Relaxed structures from a DFT study of one H2 molecule in amorphous Nb2O5

They can include metastable forms, forms that only their symmetry keeps from distorting, and reference structures, such as a clean host or a free molecule. Many lattices were held, and may come from another functional. Learned potentials proposed many of the starting structures, and made any amorphous part.

A cell of the film with one added H2 (2 H, 30 Nb and 75 O atoms), relaxed in r2SCAN+rVV10:
107
Lattice="11.1454 -0.0552 -0.0802 -0.0556 11.7971 -0.0985 -0.0822 -0.0988 11.8725" pbc="T T T"
Nb 3.675 3.132 -0.033
O 1.973 6.666 0.01
O 8.314 10.379 0.1
O 4.609 4.914 0.316
Nb 9.333 8.758 0.694
O 0.255 0.184 0.826
O 2.174 2.288 0.839
Nb 3.635 6.84 0.78
O 5.492 10.498 0.78
O 2.797 11.341 1.148
O 7.545 4.717 1.219
O 9.472 6.902 1.283
O 3.538 8.595 1.354
O 4.88 2.853 1.575
O 0.288 5.183 1.644
Nb 5.877 4.78 1.791
O 7.703 8.603 1.92
O 5.452 6.654 2.041
O 10.267 9.811 2.044
Nb 3.94 10.327 2.143
O 2.907 5.59 2.251
O 9.358 0.802 2.607
O 9.516 3.619 2.63
Nb 9.336 5.554 2.567
Nb 10.73 11.555 2.558
O 7.049 2.048 2.938
O 4.838 0.184 3.029
O 1.298 7.751 3.038
O 1.129 1.065 3.187
Nb 6.64 7.954 3.224
Nb 5.183 1.929 3.352
Nb 1.459 5.82 3.415
O 5.206 9.145 3.368
O 7.725 6.115 3.512
O 5.635 4.194 3.634
O 2.656 10.026 3.584
Nb 8.7 2.43 3.804
O 10.566 6.008 3.814
O 3.433 2.442 4.066
O 1.198 4.046 4.203
Nb 1.637 2.264 4.468
O 10.677 11.27 4.534
Nb 2.129 8.477 4.579
O 7.914 3.695 4.896
O 2.402 6.55 4.887
O 5.649 6.838 4.946
O 7.287 8.698 4.857
O 10.426 2.103 4.995
O 8.217 0.777 5.097
Nb 6.465 5.13 5.177
O 5.718 1.649 5.251
O 3.753 8.742 5.715
O 0.676 8.822 5.705
Nb 5.617 8.735 5.899
Nb 9.978 0.542 6.001
O 1.729 1.424 6.165
O 5.925 10.697 6.22
O 5.228 4.367 6.314
H 10.689 5.225 6.292
Nb 6.652 0.607 6.442
O 7.662 5.623 6.635
O 9.868 10.473 6.925
H -0.036 5.122 6.97
O 8.398 0.616 7.43
Nb 0.258 9.407 7.468
O 5.938 8.106 7.558
O 10.875 1.057 7.704
O 3.193 3.013 7.8
O 1.687 10.524 7.75
O 5.867 1.346 8.024
Nb 1.856 1.744 8.076
Nb 4.785 4.135 8.21
Nb 8.119 5.391 8.42
O 6.583 4.017 8.546
O 9.292 6.808 8.539
O 0.578 7.925 8.504
O 0.787 3.278 8.585
O 4.36 5.818 8.648
O 3.341 0.562 8.659
Nb 9.17 11.29 8.784
O 9.233 3.836 8.876
O 3.728 8.672 8.974
O 10.342 9.776 9.214
Nb 3.1 10.376 9.173
O 7.596 10.682 9.284
Nb 10.472 2.577 9.529
O 6.876 6.359 9.52
Nb 5.372 7.506 9.468
Nb 5.117 1.111 9.783
O 4.852 10.95 9.819
O 9.522 0.954 10.023
Nb 10.38 7.793 9.972
O 1.155 1.258 10.055
O 4.647 3.03 10.053
O 6.202 8.867 10.422
O 10.803 5.973 10.508
O 2.07 10.566 10.632
O 8.705 8.02 10.793
O 6.508 0.752 10.952
O 2.267 4.12 11.054
O 4.467 7.049 11.054
O 10.798 3.323 11.177
Nb 6.548 10.566 11.229
O 3.725 1.149 11.251
O 10.974 8.509 11.623
Nb 0.69 5.014 11.736
Nb 1.7 0.521 11.799

A cell of the film with one added H2 (2 H, 30 Nb and 75 O atoms), relaxed in r2SCAN+rVV10:
107
Lattice="11.1454 -0.0552 -0.0802 -0.0556 11.7971 -0.0985 -0.0822 -0.0988 11.8725" pbc="T T T"
Nb 3.673 3.129 -0.035
O 1.976 6.661 -0.007
O 8.315 10.377 0.099
O 4.608 4.913 0.31
Nb 9.333 8.755 0.697
O 0.254 0.181 0.826
O 2.17 2.286 0.836
Nb 3.634 6.837 0.773
O 5.491 10.489 0.779
O 2.796 11.338 1.146
O 7.544 4.718 1.222
O 9.474 6.905 1.293
O 3.526 8.589 1.358
O 4.875 2.852 1.575
O 0.285 5.182 1.643
Nb 5.874 4.778 1.789
O 7.697 8.601 1.915
O 5.448 6.651 2.043
O 10.262 9.812 2.043
Nb 3.944 10.323 2.135
O 2.898 5.585 2.235
O 9.354 0.8 2.607
O 9.514 3.618 2.636
Nb 9.337 5.553 2.576
Nb 10.727 11.557 2.557
O 7.044 2.048 2.936
O 4.835 0.183 3.026
O 1.279 7.754 3.042
O 1.115 1.083 3.185
Nb 6.638 7.953 3.223
Nb 5.178 1.928 3.352
Nb 1.459 5.825 3.409
O 5.201 9.141 3.365
O 7.726 6.117 3.517
O 5.631 4.196 3.634
O 2.653 10.031 3.581
Nb 8.694 2.428 3.805
O 10.568 6.002 3.822
O 3.427 2.441 4.063
O 1.2 4.06 4.221
Nb 1.632 2.273 4.471
O 10.68 11.268 4.532
Nb 2.134 8.485 4.571
O 7.905 3.69 4.899
O 2.444 6.561 4.853
O 5.649 6.839 4.949
O 7.285 8.704 4.851
O 10.419 2.103 5.001
O 8.212 0.771 5.093
O 5.713 1.648 5.25
Nb 6.462 5.128 5.179
O 3.754 8.748 5.72
O 0.691 8.812 5.717
Nb 5.618 8.734 5.9
Nb 9.974 0.537 5.999
O 1.726 1.421 6.163
O 5.923 10.696 6.221
O 5.223 4.368 6.317
Nb 6.649 0.605 6.44
O 7.663 5.618 6.636
O 9.863 10.463 6.923
H 1.81 5.705 7.05
O 8.394 0.613 7.425
H 1.357 5.283 7.468
Nb 0.259 9.412 7.472
O 5.944 8.104 7.558
O 10.868 1.042 7.703
O 3.203 2.991 7.808
O 1.683 10.536 7.753
O 5.867 1.344 8.026
Nb 1.861 1.731 8.074
Nb 4.79 4.13 8.215
Nb 8.125 5.392 8.421
O 6.585 4.012 8.549
O 9.317 6.794 8.527
O 0.595 7.945 8.526
O 0.788 3.259 8.579
O 3.347 0.548 8.661
O 4.373 5.814 8.66
Nb 9.168 11.287 8.781
O 9.24 3.833 8.859
O 3.734 8.665 8.971
O 10.335 9.777 9.217
Nb 3.099 10.368 9.175
O 7.591 10.685 9.282
Nb 10.471 2.569 9.525
O 6.889 6.359 9.522
Nb 5.378 7.504 9.466
Nb 5.115 1.105 9.783
O 4.849 10.942 9.826
O 9.518 0.952 10.024
Nb 10.389 7.792 9.978
O 1.153 1.247 10.052
O 4.651 3.024 10.057
O 6.211 8.865 10.419
O 10.797 5.968 10.515
O 2.07 10.557 10.634
O 8.712 8.019 10.791
O 6.506 0.746 10.954
O 2.266 4.114 11.049
O 4.478 7.056 11.058
O 10.798 3.319 11.171
Nb 6.55 10.563 11.228
O 3.722 1.145 11.251
O 10.979 8.506 11.628
Nb 0.689 5.008 11.736
Nb 1.699 0.517 11.797

A cell of the film with one added H2 (2 H, 30 Nb and 75 O atoms), relaxed in r2SCAN+rVV10:
107
Lattice="11.1454 -0.0552 -0.0802 -0.0556 11.7971 -0.0985 -0.0822 -0.0988 11.8725" pbc="T T T"
Nb 3.68 3.134 -0.041
O 1.968 6.67 0.015
H 8.367 2.015 0.142
O 8.309 10.38 0.089
O 4.612 4.921 0.311
H 8.518 2.688 0.423
Nb 9.336 8.764 0.693
O 0.249 0.198 0.818
O 2.177 2.292 0.831
Nb 3.628 6.842 0.784
O 5.485 10.492 0.771
O 2.789 11.343 1.144
O 7.553 4.773 1.239
O 9.495 6.922 1.306
O 3.532 8.597 1.356
O 4.889 2.857 1.565
O 0.291 5.178 1.653
Nb 5.875 4.793 1.788
O 7.7 8.608 1.917
O 10.267 9.822 2.037
O 5.45 6.662 2.051
Nb 3.939 10.332 2.136
O 2.911 5.585 2.252
O 9.358 0.812 2.614
O 9.514 3.64 2.65
Nb 9.342 5.576 2.592
Nb 10.73 11.567 2.552
O 7.052 2.058 2.939
O 4.841 0.19 3.014
O 1.308 7.752 3.035
O 1.128 1.077 3.18
Nb 6.641 7.968 3.227
Nb 5.188 1.934 3.342
Nb 1.468 5.821 3.424
O 5.204 9.155 3.364
O 7.741 6.14 3.542
O 5.64 4.207 3.63
O 2.656 10.036 3.582
Nb 8.701 2.439 3.813
O 10.584 6.017 3.833
O 3.436 2.452 4.051
O 1.201 4.054 4.227
Nb 1.645 2.269 4.464
O 10.681 11.269 4.527
Nb 2.133 8.486 4.574
O 7.906 3.696 4.909
O 2.417 6.558 4.886
O 7.283 8.717 4.859
O 10.422 2.102 4.998
O 5.649 6.849 4.951
O 8.211 0.777 5.091
O 5.711 1.648 5.243
Nb 6.465 5.138 5.18
O 0.675 8.821 5.697
O 3.752 8.752 5.719
Nb 5.616 8.739 5.906
Nb 9.974 0.534 5.993
O 1.742 1.416 6.153
O 5.919 10.7 6.223
O 5.223 4.371 6.31
Nb 6.648 0.61 6.436
O 7.656 5.622 6.645
O 9.856 10.46 6.915
O 8.394 0.612 7.424
Nb 0.249 9.398 7.461
O 5.936 8.106 7.565
O 10.881 1.044 7.686
O 1.677 10.516 7.746
O 3.196 3.001 7.797
O 5.858 1.351 8.015
Nb 1.854 1.735 8.065
Nb 4.785 4.126 8.205
Nb 8.111 5.382 8.43
O 6.58 4.003 8.543
O 9.296 6.79 8.538
O 0.573 7.918 8.499
O 0.783 3.269 8.562
O 4.358 5.808 8.65
O 3.336 0.547 8.65
Nb 9.16 11.274 8.77
O 9.234 3.828 8.867
O 3.715 8.655 8.974
O 10.332 9.763 9.204
Nb 3.089 10.361 9.169
O 7.586 10.667 9.271
Nb 10.477 2.57 9.519
O 6.869 6.346 9.531
Nb 5.362 7.493 9.467
Nb 5.101 1.099 9.769
O 4.84 10.934 9.808
O 9.533 0.938 10.002
O 1.156 1.259 10.043
O 4.648 3.023 10.05
Nb 10.378 7.787 9.973
O 6.199 8.854 10.417
O 10.798 5.972 10.525
O 2.061 10.565 10.629
O 8.705 8.008 10.797
O 6.497 0.73 10.928
O 2.275 4.128 11.054
O 4.459 7.051 11.057
O 3.721 1.145 11.244
O 10.817 3.321 11.162
Nb 6.541 10.552 11.217
O 10.974 8.521 11.615
Nb 0.691 5.01 11.745
Nb 1.698 0.523 11.792

A cell of the film with one added H2 (2 H, 30 Nb and 75 O atoms), relaxed in r2SCAN+rVV10:
107
Lattice="11.1454 -0.0552 -0.0802 -0.0556 11.7971 -0.0985 -0.0822 -0.0988 11.8725" pbc="T T T"
Nb 3.679 3.131 -0.002
O 1.966 6.655 0.035
O 8.326 10.362 0.156
O 4.612 4.913 0.345
Nb 9.33 8.724 0.738
O 0.256 0.166 0.846
Nb 3.631 6.837 0.795
O 5.499 10.502 0.827
O 2.171 2.287 0.867
O 2.795 11.339 1.185
O 7.538 4.704 1.281
O 9.464 6.875 1.353
O 3.539 8.594 1.367
O 4.884 2.856 1.607
O 0.3 5.178 1.679
Nb 5.863 4.784 1.836
O 7.696 8.602 1.948
O 5.44 6.66 2.073
O 10.289 9.775 2.074
Nb 3.938 10.32 2.177
O 2.908 5.577 2.27
O 9.576 3.567 2.547
O 9.36 0.759 2.612
Nb 9.324 5.503 2.614
Nb 10.741 11.521 2.578
O 7.061 2.034 2.965
O 4.842 0.173 3.064
O 1.279 7.724 3.079
O 1.138 1.021 3.216
Nb 6.638 7.957 3.257
Nb 5.193 1.921 3.376
Nb 1.463 5.797 3.439
O 5.188 9.134 3.41
O 7.708 6.146 3.537
O 2.644 10.004 3.608
O 5.632 4.193 3.678
Nb 8.749 2.419 3.76
O 10.557 5.943 3.859
O 3.43 2.422 4.071
O 1.207 4.026 4.236
Nb 1.639 2.24 4.489
Nb 2.141 8.45 4.609
O 10.661 11.231 4.555
O 8.015 3.797 4.757
O 2.433 6.528 4.901
O 7.285 8.719 4.882
O 10.441 2.065 4.992
O 5.67 6.837 5.001
O 8.219 0.835 5.13
Nb 6.503 5.146 5.192
O 5.708 1.666 5.272
O 3.758 8.734 5.75
O 0.702 8.777 5.755
Nb 5.622 8.771 5.93
Nb 9.974 0.505 6.022
O 1.761 1.422 6.193
O 5.902 10.731 6.223
O 5.299 4.34 6.359
Nb 6.654 0.636 6.469
H 7.771 2.801 6.578
O 7.695 5.566 6.681
O 9.934 10.427 6.969
H 7.551 2.743 7.295
O 8.397 0.431 7.431
Nb 0.307 9.369 7.518
O 5.955 8.152 7.592
O 10.869 1.064 7.696
O 3.197 3.029 7.839
O 1.716 10.515 7.779
O 5.877 1.334 8.074
Nb 1.867 1.755 8.101
Nb 4.794 4.155 8.236
Nb 8.135 5.407 8.48
O 0.781 3.274 8.608
O 4.374 5.847 8.641
O 9.322 6.808 8.56
O 0.626 7.896 8.578
O 3.35 0.573 8.699
O 6.57 4.048 8.669
Nb 9.192 11.231 8.822
O 9.235 3.84 8.931
O 3.737 8.685 8.998
Nb 3.116 10.391 9.21
O 10.382 9.742 9.264
O 7.631 10.626 9.361
O 6.889 6.396 9.549
Nb 5.372 7.526 9.495
Nb 10.478 2.564 9.563
Nb 5.129 1.114 9.834
O 4.871 10.952 9.856
O 9.522 0.939 10.019
Nb 10.419 7.771 10.027
O 1.154 1.255 10.078
O 4.636 3.025 10.088
O 6.19 8.861 10.494
O 10.787 5.938 10.551
O 2.079 10.569 10.666
O 8.728 8.004 10.835
O 6.527 0.748 10.994
O 2.272 4.114 11.078
O 4.448 7.032 11.061
O 10.804 3.296 11.218
O 3.735 1.14 11.298
Nb 6.564 10.563 11.282
O 10.992 8.474 11.677
Nb 1.703 0.518 11.83
Nb 0.692 4.99 11.773

A cell of the film with one added H2 (2 H, 30 Nb and 75 O atoms), relaxed in r2SCAN+rVV10:
107
Lattice="11.1454 -0.0552 -0.0802 -0.0556 11.7971 -0.0985 -0.0822 -0.0988 11.8725" pbc="T T T"
O 1.976 6.646 -0.063
O 8.317 10.36 0.055
O 4.609 4.904 0.262
Nb 3.625 6.831 0.725
Nb 9.338 8.744 0.653
O 5.487 10.466 0.731
O 0.25 0.17 0.765
O 2.174 2.269 0.776
O 2.794 11.331 1.094
O 7.541 4.767 1.225
O 9.49 6.898 1.257
O 3.516 8.583 1.304
O 4.875 2.844 1.527
O 0.295 5.16 1.591
Nb 5.854 4.781 1.752
O 7.698 8.587 1.871
O 5.439 6.649 2.011
O 10.266 9.802 1.999
Nb 3.934 10.313 2.09
O 2.904 5.578 2.193
O 9.351 0.798 2.55
Nb 9.327 5.554 2.543
Nb 10.725 11.552 2.498
O 9.512 3.617 2.579
O 7.045 2.048 2.885
O 4.838 0.172 2.972
O 1.291 7.739 2.99
O 1.12 1.062 3.126
Nb 6.635 7.955 3.183
Nb 5.181 1.916 3.302
O 5.195 9.139 3.317
Nb 1.461 5.809 3.367
O 7.739 6.138 3.505
O 2.647 10.017 3.533
O 5.627 4.196 3.592
Nb 8.698 2.425 3.751
O 10.578 5.987 3.777
O 3.427 2.432 4.002
O 1.202 4.041 4.171
Nb 1.634 2.254 4.413
Nb 2.127 8.469 4.528
O 10.671 11.26 4.476
O 7.913 3.692 4.843
O 2.418 6.543 4.828
O 7.275 8.714 4.811
O 10.423 2.091 4.941
O 5.646 6.839 4.907
O 8.209 0.773 5.044
Nb 6.47 5.13 5.131
O 5.71 1.639 5.2
O 3.747 8.74 5.674
O 0.677 8.802 5.663
Nb 9.973 0.527 5.945
Nb 5.61 8.73 5.859
O 1.745 1.403 6.102
O 5.914 10.694 6.184
O 5.247 4.357 6.275
Nb 6.649 0.6 6.393
O 7.676 5.628 6.582
O 9.877 10.459 6.876
O 8.397 0.593 7.374
Nb 0.264 9.389 7.427
O 5.939 8.092 7.515
O 10.88 1.054 7.636
O 1.69 10.511 7.701
O 3.236 2.967 7.75
O 5.875 1.347 7.979
Nb 1.883 1.716 8.012
Nb 4.823 4.1 8.174
Nb 8.147 5.389 8.358
O 0.827 3.254 8.514
O 6.621 3.999 8.494
O 9.321 6.805 8.474
O 0.607 7.921 8.478
O 3.361 0.519 8.601
O 4.386 5.779 8.621
O 9.288 3.836 8.747
Nb 9.172 11.268 8.729
O 3.731 8.633 8.93
Nb 3.102 10.337 9.126
O 10.343 9.757 9.165
O 7.6 10.662 9.237
Nb 10.492 2.562 9.435
Nb 5.386 7.474 9.42
O 6.9 6.34 9.473
Nb 5.111 1.075 9.729
O 4.851 10.911 9.774
Nb 10.399 7.778 9.938
O 9.54 0.941 9.95
O 1.169 1.229 9.983
O 4.678 3.004 10.013
O 6.219 8.838 10.37
O 10.789 5.954 10.476
O 2.072 10.538 10.584
O 8.721 7.998 10.751
O 6.501 0.707 10.899
H 7.835 2.622 11.025
O 2.28 4.102 10.998
O 4.485 7.042 11.017
O 10.823 3.302 11.088
O 3.722 1.128 11.191
Nb 6.548 10.532 11.182
H 7.945 3.292 11.333
O 10.985 8.504 11.583
Nb 1.698 0.502 11.736
Nb 0.691 4.986 11.686
Nb 3.599 3.016 11.784

A cell of the film with one added H2 (2 H, 30 Nb and 75 O atoms), relaxed in r2SCAN+rVV10:
107
Lattice="11.7653 0.346 0.4624 0.3379 11.7713 0.1932 0.4582 0.1955 11.7374" pbc="T T T"
O 2.026 7.247 0.273
O 4.163 9.042 0.551
O 4.389 5.951 0.89
O 6.816 7.836 0.933
Nb 3.665 10.767 0.97
O 4.156 2.119 1.097
O 2.587 4.077 1.188
O 8.569 5.205 1.179
Nb 3.325 7.569 1.561
O 8.662 0.831 1.81
Nb 4.397 4.085 1.755
O 2.118 0.3 1.931
O 11.397 7.344 1.987
O 11.715 11.956 1.969
Nb 2.214 2.199 2.09
O 8.889 7.689 2.075
O 2.352 9.469 2.196
O 4.808 11.012 2.46
O 7.136 3.379 2.696
Nb 0.88 10.509 2.748
O 4.984 7.697 2.807
Nb 7.08 8.18 2.823
O 7.152 10.015 2.784
O 0.567 2.507 2.875
Nb 8.318 4.851 3.04
O 2.24 7.028 3.008
Nb 8.24 1.808 3.238
O 9.62 3.189 3.249
O 3.44 2.851 3.254
O 4.741 5.031 3.355
O 11.204 9.642 3.39
O 6.365 1.066 3.534
O 7.087 6.184 3.483
Nb 10.361 7.912 3.505
O 10.01 5.68 3.689
Nb 6.071 11.175 3.944
O 0.989 4.954 4.181
Nb 11.22 4.151 4.293
O 8.667 8.346 4.404
O 1.068 11.161 4.431
Nb 5.069 6.516 4.521
O 8.74 0.74 4.691
Nb 1.475 6.667 4.783
O 6.171 8.244 4.783
O 11.368 7.484 5.003
O 8.116 4.277 5.078
O 3.424 6.808 5.239
O 4.611 11.392 5.194
O 7.284 10.568 5.385
O 1.401 8.638 5.506
O 10.862 3.591 5.858
O 5.841 5.694 6.019
Nb 7.595 8.547 6.227
Nb 0.778 10.186 6.245
O 10.761 10.81 6.483
Nb 7.555 4.973 6.622
Nb 8.821 11.551 6.553
O 1.298 6.054 6.67
O 8.229 6.77 6.66
O 2.236 11.457 6.849
Nb 4.042 11.745 6.928
O 6.374 3.26 7.067
O 8.646 9.696 7.248
O 7.064 0.588 7.292
O 9.382 1.267 7.261
O 4.034 1.681 7.4
O 6.164 8.411 7.458
O 3.637 4.515 7.63
O 8.564 4.018 7.942
O 3.588 7.262 7.945
O 4.754 10.474 8.003
O 0.781 9.694 8.127
Nb 8.004 2.196 8.168
Nb 4.814 3.253 8.211
Nb 2.216 5.873 8.241
Nb 4.667 8.533 8.688
O 1.56 4.19 9.144
O 5.835 4.893 9.105
O 6.276 2.188 9.374
O 1.258 6.853 9.479
O 3.195 9.363 9.637
O 8.814 1.889 9.8
Nb 1.469 10.049 9.859
O 0.873 11.89 9.88
O 3.987 2.903 10.043
O 5.408 7.644 10.129
H 8.126 8.686 10.19
O 3.58 5.478 10.356
H 8.672 9.141 10.44
Nb 5.738 5.776 10.679
O 7.602 6.194 10.748
Nb 2.397 4.124 10.779
Nb 5.539 1.924 11.167
O 10.477 7.352 11.322
O 9.731 11.165 11.322
O 5.035 11.992 11.369
Nb 0.721 0.839 11.451
Nb 9.107 1.046 11.507
O 0.94 5.151 11.544
O 12.302 9.367 11.482
O 2.42 11.078 11.58
O 10.823 1.999 11.698
O 1.883 2.334 11.738
O 7.168 1.399 11.819
O 5.929 4.081 11.789
Nb 12.391 7.364 11.91
Nb 8.785 7.021 11.999

A cell of the film with one added H2 (2 H, 30 Nb and 75 O atoms), relaxed in r2SCAN+rVV10:
107
Lattice="11.7653 0.346 0.4624 0.3379 11.7713 0.1932 0.4582 0.1955 11.7374" pbc="T T T"
O 2.007 7.246 0.269
O 4.153 9.042 0.54
O 4.376 5.948 0.875
O 6.864 7.866 0.89
Nb 3.648 10.765 0.975
O 4.137 2.121 1.093
O 2.564 4.079 1.177
O 8.593 5.138 1.204
Nb 3.323 7.566 1.546
Nb 4.373 4.088 1.746
O 8.654 0.853 1.798
O 2.117 0.297 1.944
O 11.377 7.336 1.978
O 11.699 11.989 1.966
Nb 2.197 2.197 2.086
O 8.879 7.617 2.103
O 2.344 9.469 2.193
O 4.819 11.004 2.435
O 7.138 3.38 2.748
Nb 0.855 10.508 2.719
O 4.998 7.694 2.776
Nb 7.073 8.173 2.802
O 7.162 10.005 2.781
O 0.562 2.508 2.89
O 2.249 7.027 3
Nb 8.322 4.85 3.081
Nb 8.244 1.803 3.246
O 3.423 2.859 3.245
O 9.621 3.181 3.3
O 4.723 5.039 3.344
O 11.18 9.637 3.354
O 6.363 1.057 3.525
O 7.073 6.18 3.488
Nb 10.352 7.904 3.514
O 10.018 5.676 3.721
Nb 6.07 11.169 3.933
O 0.993 4.969 4.188
Nb 11.229 4.152 4.325
O 8.66 8.346 4.406
O 1.007 11.155 4.401
Nb 5.068 6.518 4.514
O 8.733 0.695 4.67
Nb 1.483 6.685 4.781
O 6.159 8.247 4.771
O 11.371 7.499 5.005
O 8.129 4.306 5.121
O 4.585 11.406 5.149
O 3.426 6.83 5.238
O 7.266 10.571 5.388
O 1.404 8.659 5.484
O 10.893 3.606 5.899
O 5.826 5.692 6.012
Nb 7.578 8.545 6.224
Nb 0.772 10.199 6.237
O 10.748 10.818 6.534
Nb 8.808 11.541 6.548
Nb 7.534 4.979 6.66
O 1.305 6.077 6.668
O 8.204 6.778 6.688
O 2.174 11.54 6.772
Nb 3.987 11.771 6.87
O 6.364 3.241 7.056
O 9.348 1.322 7.182
O 8.636 9.685 7.24
O 7.063 0.539 7.335
O 4.022 1.687 7.374
O 6.143 8.437 7.452
O 3.632 4.525 7.627
O 4.64 10.468 7.935
O 8.533 4.026 7.985
O 3.581 7.29 7.962
O 0.863 9.699 8.113
Nb 7.988 2.188 8.158
Nb 4.8 3.249 8.202
Nb 2.215 5.884 8.242
Nb 4.668 8.55 8.702
O 1.546 4.197 9.131
O 5.839 4.895 9.079
O 6.254 2.192 9.372
O 1.248 6.858 9.476
H 6.786 10.29 9.566
O 3.225 9.371 9.701
O 8.798 1.816 9.771
Nb 1.49 10.045 9.872
O 0.884 11.884 9.857
O 3.965 2.901 10.028
O 5.391 7.611 10.13
H 6.701 9.899 10.201
O 3.568 5.471 10.343
Nb 5.736 5.764 10.663
Nb 2.377 4.124 10.768
O 7.6 6.175 10.761
Nb 5.514 1.921 11.16
O 10.438 7.364 11.303
Nb 0.692 0.847 11.427
O 9.718 11.13 11.362
O 4.98 12.004 11.361
Nb 9.079 1.014 11.502
O 0.919 5.155 11.527
O 12.283 9.363 11.466
O 2.381 11.072 11.601
O 10.793 1.986 11.659
O 1.859 2.333 11.732
O 7.138 1.366 11.806
O 5.913 4.071 11.786
Nb 12.378 7.371 11.908
Nb 8.798 6.954 12.028

A cell of the film with one added H2 (2 H, 30 Nb and 75 O atoms), relaxed in r2SCAN+rVV10:
107
Lattice="11.7653 0.346 0.4624 0.3379 11.7713 0.1932 0.4582 0.1955 11.7374" pbc="T T T"
O 2.014 7.253 0.268
O 4.156 9.046 0.539
O 4.381 5.957 0.872
O 6.864 7.862 0.898
Nb 3.657 10.77 0.967
O 4.143 2.127 1.091
O 2.569 4.086 1.182
O 8.602 5.147 1.192
Nb 3.327 7.573 1.551
Nb 4.379 4.092 1.743
O 8.668 0.843 1.804
O 2.122 0.301 1.938
O 11.386 7.342 1.983
O 11.714 11.97 1.966
Nb 2.203 2.2 2.089
O 8.887 7.626 2.102
O 2.35 9.472 2.194
O 4.813 11.006 2.451
O 7.146 3.378 2.726
Nb 0.871 10.509 2.737
O 4.997 7.697 2.778
Nb 7.081 8.175 2.807
O 7.164 10.007 2.783
O 0.566 2.502 2.894
O 2.246 7.029 2.999
Nb 8.327 4.848 3.067
Nb 8.247 1.802 3.243
O 3.431 2.86 3.246
O 9.626 3.182 3.288
O 4.731 5.04 3.339
O 11.198 9.639 3.378
O 6.369 1.056 3.525
O 7.079 6.178 3.482
Nb 10.36 7.905 3.516
O 10.02 5.674 3.715
Nb 6.07 11.169 3.935
O 0.999 4.96 4.179
Nb 11.229 4.15 4.321
O 8.667 8.345 4.406
O 1.048 11.161 4.42
Nb 5.073 6.517 4.512
O 8.739 0.711 4.681
Nb 1.485 6.674 4.779
O 6.166 8.242 4.769
O 11.374 7.489 5.009
O 8.121 4.29 5.102
O 3.429 6.827 5.23
O 4.611 11.398 5.185
O 7.278 10.561 5.386
O 1.406 8.647 5.493
O 10.885 3.611 5.896
O 5.826 5.687 6.009
Nb 7.585 8.548 6.225
Nb 0.776 10.189 6.237
O 10.756 10.809 6.497
Nb 8.814 11.54 6.549
Nb 7.538 4.974 6.641
O 1.31 6.063 6.662
O 8.208 6.77 6.668
O 2.224 11.471 6.829
Nb 4.031 11.752 6.915
O 6.36 3.251 7.062
O 9.365 1.282 7.228
O 8.643 9.686 7.246
O 7.056 0.569 7.299
O 4.021 1.684 7.397
O 6.146 8.421 7.444
O 3.629 4.521 7.629
O 3.579 7.269 7.945
O 8.544 4.013 7.958
O 4.73 10.477 7.994
O 0.799 9.687 8.118
Nb 7.989 2.184 8.16
Nb 4.801 3.255 8.209
Nb 2.208 5.878 8.244
H 10.424 5.625 8.596
Nb 4.66 8.537 8.685
H 10.566 6.321 8.825
O 1.547 4.195 9.14
O 5.836 4.9 9.091
O 6.263 2.192 9.374
O 1.247 6.864 9.476
O 3.197 9.366 9.649
O 8.801 1.85 9.783
Nb 1.47 10.05 9.852
O 0.885 11.892 9.864
O 3.974 2.909 10.04
O 5.405 7.641 10.12
O 3.569 5.482 10.345
Nb 5.742 5.78 10.668
Nb 2.385 4.132 10.775
O 7.604 6.192 10.755
Nb 5.531 1.929 11.165
O 10.446 7.391 11.312
O 9.727 11.153 11.344
Nb 0.712 0.844 11.438
O 5.019 12.001 11.366
Nb 9.096 1.034 11.504
O 0.924 5.164 11.531
O 12.295 9.376 11.479
O 2.409 11.08 11.586
O 10.813 1.992 11.674
O 1.868 2.339 11.739
O 7.157 1.395 11.82
O 5.922 4.084 11.785
Nb 12.387 7.38 11.91
Nb 8.804 6.967 12.026
